Relaxed crystal structures

LaGaTe3 (P4/mmm), relaxed in r2SCAN+rVV10:
{"group": "P4/mmm", "cell": {"a": 4.135, "c": 8.714}, "sites": [["La", "1a", 0, 0, 0], ["Ga", "1d", 0.5, 0.5, 0.5], ["Te", "1b", 0, 0, 0.5], ["Te", "2h", 0.5, 0.5, 0.1846]]}

LaGaTe3 (Cmcm), relaxed in r2SCAN+rVV10:
{"group": "Cmcm", "cell": {"a": 4.266, "b": 15.108, "c": 10.371}, "sites": [["La", "4c", 0, 0.7299, 0.25], ["Ga", "4c", 0, 0.4547, 0.25], ["Te", "4c", 0, 0.0607, 0.25], ["Te", "8f", 0, 0.3369, 0.0683]]}

LaGaTe3 (P-1), relaxed in r2SCAN+rVV10:
{"group": "P-1", "cell": {"a": 9.327, "b": 4.228, "c": 9.314, "alpha": 93.24, "beta": 103.42, "gamma": 78.29}, "sites": [["La", "2i", 0.6013, 0.245, 0.2457], ["Ga", "2i", 0.9108, 0.0584, 0.0771], ["Te", "2i", 0.6433, 0.1748, 0.9018], ["Te", "2i", 0.9173, 0.5786, 0.2595], ["Te", "2i", 0.6402, 0.7967, 0.5194]]}

LaGaTe3 (P-1), relaxed in r2SCAN+rVV10:
{"group": "P-1", "cell": {"a": 9.386, "b": 4.353, "c": 61.628, "alpha": 90.01, "beta": 89.28, "gamma": 90.03}, "sites": [["La", "2i", 0.1216, 0.2357, 0.0341], ["La", "2i", 0.6215, 0.2644, 0.0341], ["La", "2i", 0.3656, 0.7667, 0.1162], ["La", "2i", 0.8655, 0.7339, 0.1162], ["La", "2i", 0.1094, 0.2523, 0.1843], ["La", "2i", 0.6098, 0.2475, 0.1845], ["La", "2i", 0.3456, 0.772, 0.2646], ["La", "2i", 0.8661, 0.7331, 0.2687], ["Ga", "2i", 0.5272, 0.2492, 0.3213], ["Ga", "2i", 0.7565, 0.2494, 0.3381], ["Ga", "2i", 0.3462, 0.7501, 0.3667], ["Ga", "2i", 0.5716, 0.7497, 0.386], ["Ga", "2i", 0.1634, 0.2497, 0.4157], ["Ga", "2i", 0.3817, 0.25, 0.4359], ["Ga", "2i", 0.9821, 0.7497, 0.4651], ["Ga", "2i", 0.2001, 0.7502, 0.4856], ["Te", "2i", 0.3732, 0.7533, 0.0199], ["Te", "2i", 0.8732, 0.7468, 0.0199], ["Te", "2i", 0.1205, 0.7134, 0.0754], ["Te", "2i", 0.3666, 0.2903, 0.0749], ["Te", "2i", 0.6204, 0.7868, 0.0754], ["Te", "2i", 0.8667, 0.21, 0.075], ["Te", "2i", 0.1138, 0.247, 0.1304], ["Te", "2i", 0.6139, 0.2535, 0.1305], ["Te", "2i", 0.3607, 0.7549, 0.1701], ["Te", "2i", 0.8605, 0.7451, 0.1703], ["Te", "2i", 0.0999, 0.7554, 0.2255], ["Te", "2i", 0.3565, 0.3015, 0.2244], ["Te", "2i", 0.6112, 0.7422, 0.2259], ["Te", "2i", 0.8564, 0.1941, 0.2262], ["Te", "2i", 0.1096, 0.2523, 0.2815], ["Te", "2i", 0.5993, 0.2515, 0.2792], ["Te", "2i", 0.3526, 0.749, 0.3231], ["Te", "2i", 0.8951, 0.7494, 0.324], ["Te", "2i", 0.1769, 0.2498, 0.3726], ["Te", "2i", 0.7422, 0.2498, 0.3812], ["Te", "2i", -0.0046, 0.7495, 0.4221], ["Te", "2i", 0.5489, 0.7501, 0.4292], ["Te", "2i", 0.8133, 0.2496, 0.4714], ["Te", "2i", 0.3686, 0.2503, 0.479]]}

LaGaTe3 (Pnma), relaxed in r2SCAN+rVV10:
{"group": "Pnma", "cell": {"a": 8.704, "b": 4.359, "c": 15.143}, "sites": [["La", "4c", 0.395, 0.25, 0.8289], ["Ga", "4c", 0.1579, 0.25, 0.059], ["Te", "4c", 0.3201, 0.25, 0.2133], ["Te", "4c", 0.1489, 0.25, 0.496], ["Te", "4c", 0.0208, 0.25, 0.8839]]}

LaGaTe3 (P-1), relaxed in r2SCAN+rVV10:
{"group": "P-1", "cell": {"a": 9.287, "b": 4.381, "c": 62.209, "alpha": 90.91, "beta": 88.58, "gamma": 89.74}, "sites": [["La", "2i", 0.7233, 0.7464, 0.0187], ["La", "2i", 0.2633, 0.2451, 0.0559], ["La", "2i", 0.7113, 0.7677, 0.0932], ["La", "2i", 0.2512, 0.296, 0.1305], ["La", "2i", 0.6976, 0.7971, 0.168], ["La", "2i", 0.2348, 0.2735, 0.205], ["La", "2i", 0.6961, 0.7654, 0.2425], ["La", "2i", 0.2252, 0.3538, 0.2782], ["Ga", "2i", 0.5753, 0.2227, 0.3185], ["Ga", "2i", 0.7891, 0.197, 0.3403], ["Ga", "2i", 0.3561, 0.7225, 0.3675], ["Ga", "2i", 0.5759, 0.7208, 0.3876], ["Ga", "2i", 0.1699, 0.2316, 0.4164], ["Ga", "2i", 0.3867, 0.2332, 0.437], ["Ga", "2i", 0.9845, 0.7428, 0.4652], ["Ga", "2i", 0.2012, 0.7454, 0.4859], ["Te", "2i", 0.3646, 0.7482, 0.0186], ["Te", "2i", 0.6225, 0.2547, 0.0559], ["Te", "2i", 0.3522, 0.7695, 0.0932], ["Te", "2i", 0.6101, 0.2858, 0.1305], ["Te", "2i", 0.3393, 0.7875, 0.1677], ["Te", "2i", 0.5976, 0.2815, 0.2054], ["Te", "2i", 0.3293, 0.7994, 0.2416], ["Te", "2i", 0.5753, 0.2774, 0.277], ["Te", "2i", -0.0019, 0.2348, 0.0184], ["Te", "2i", -0.0116, 0.7228, 0.0557], ["Te", "2i", -0.015, 0.2626, 0.0931], ["Te", "2i", -0.0237, 0.826, 0.1304], ["Te", "2i", -0.0288, 0.3181, 0.1679], ["Te", "2i", -0.035, 0.7476, 0.205], ["Te", "2i", -0.0358, 0.2407, 0.2456], ["Te", "2i", -0.0342, 0.8929, 0.2869], ["Te", "2i", 0.3927, 0.72, 0.3242], ["Te", "2i", 0.9534, 0.6935, 0.335], ["Te", "2i", 0.1883, 0.224, 0.3736], ["Te", "2i", 0.7447, 0.2178, 0.3825], ["Te", "2i", 0.0005, 0.734, 0.4225], ["Te", "2i", 0.5547, 0.73, 0.4303], ["Te", "2i", 0.815, 0.2455, 0.4715], ["Te", "2i", 0.3707, 0.2426, 0.4796]]}

LaGaTe3 (P-1), relaxed in r2SCAN+rVV10:
{"group": "P-1", "cell": {"a": 9.37, "b": 4.332, "c": 15.657, "alpha": 90.11, "beta": 84.27, "gamma": 90.24}, "sites": [["La", "2i", 0.8402, 0.7633, 0.1569], ["La", "2i", 0.3576, 0.7386, 0.1696], ["Ga", "2i", 0.9831, 0.2483, 0.3822], ["Ga", "2i", 0.2125, 0.2505, 0.4409], ["Te", "2i", 0.5943, 0.2539, 0.2202], ["Te", "2i", 0.0858, 0.2482, 0.2153], ["Te", "2i", 0.807, 0.7473, 0.3857], ["Te", "2i", 0.3601, 0.7515, 0.3867], ["Te", "2i", 0.1258, 0.7164, 0.0044], ["Te", "2i", 0.3788, 0.2151, 0.0027]]}

LaGaTe3 (Pmn21), relaxed in r2SCAN+rVV10:
{"group": "Pmn2_1", "cell": {"a": 11.192, "b": 6.603, "c": 26.042}, "sites": [["La", "2a", 0, 0.0438, 0], ["La", "2a", 0, 0.4457, 0.4226], ["La", "4b", 0.2404, 0.9726, 0.3234], ["La", "4b", 0.2481, 0.4685, 0.5927], ["Ga", "2a", 0, 0.4149, 0.7656], ["Ga", "2a", 0, 0.5861, 0.923], ["Ga", "2a", 0, 0.6002, 0.2656], ["Ga", "2a", 0, 0.8714, 0.5298], ["Ga", "2a", 0, 0.8973, 0.1524], ["Ga", "2a", 0, 0.9972, 0.6936], ["Te", "2a", 0, 0.0056, 0.2495], ["Te", "2a", 0, 0.2589, 0.8625], ["Te", "2a", 0, 0.2595, 0.5431], ["Te", "2a", 0, 0.4935, 0.1667], ["Te", "2a", 0, 0.5184, 0.0277], ["Te", "2a", 0, 0.7088, 0.6266], ["Te", "2a", 0, 0.8012, 0.7838], ["Te", "2a", 0, 0.9722, 0.3884], ["Te", "4b", 0.1764, 0.2516, 0.7112], ["Te", "4b", 0.1806, 0.4838, 0.3209], ["Te", "4b", 0.1833, 0.0116, 0.0986], ["Te", "4b", 0.1931, 0.7121, 0.4887], ["Te", "4b", 0.1943, 0.7985, 0.9303]]}

La2Te3 (I-42d), relaxed in r2SCAN+rVV10:
{"group": "I-42d", "cell": {"a": 9.643, "c": 29.03}, "sites": [["La", "8c", 0, 0, 0.3328], ["La", "8d", 0.8807, 0.25, 0.125], ["La", "16e", 0.8688, 0.2565, 0.4599], ["Te", "16e", 0.0792, 0.8243, 0.2343], ["Te", "16e", 0.0739, 0.8264, 0.5672], ["Te", "16e", 0.0741, 0.8215, 0.8972]]}
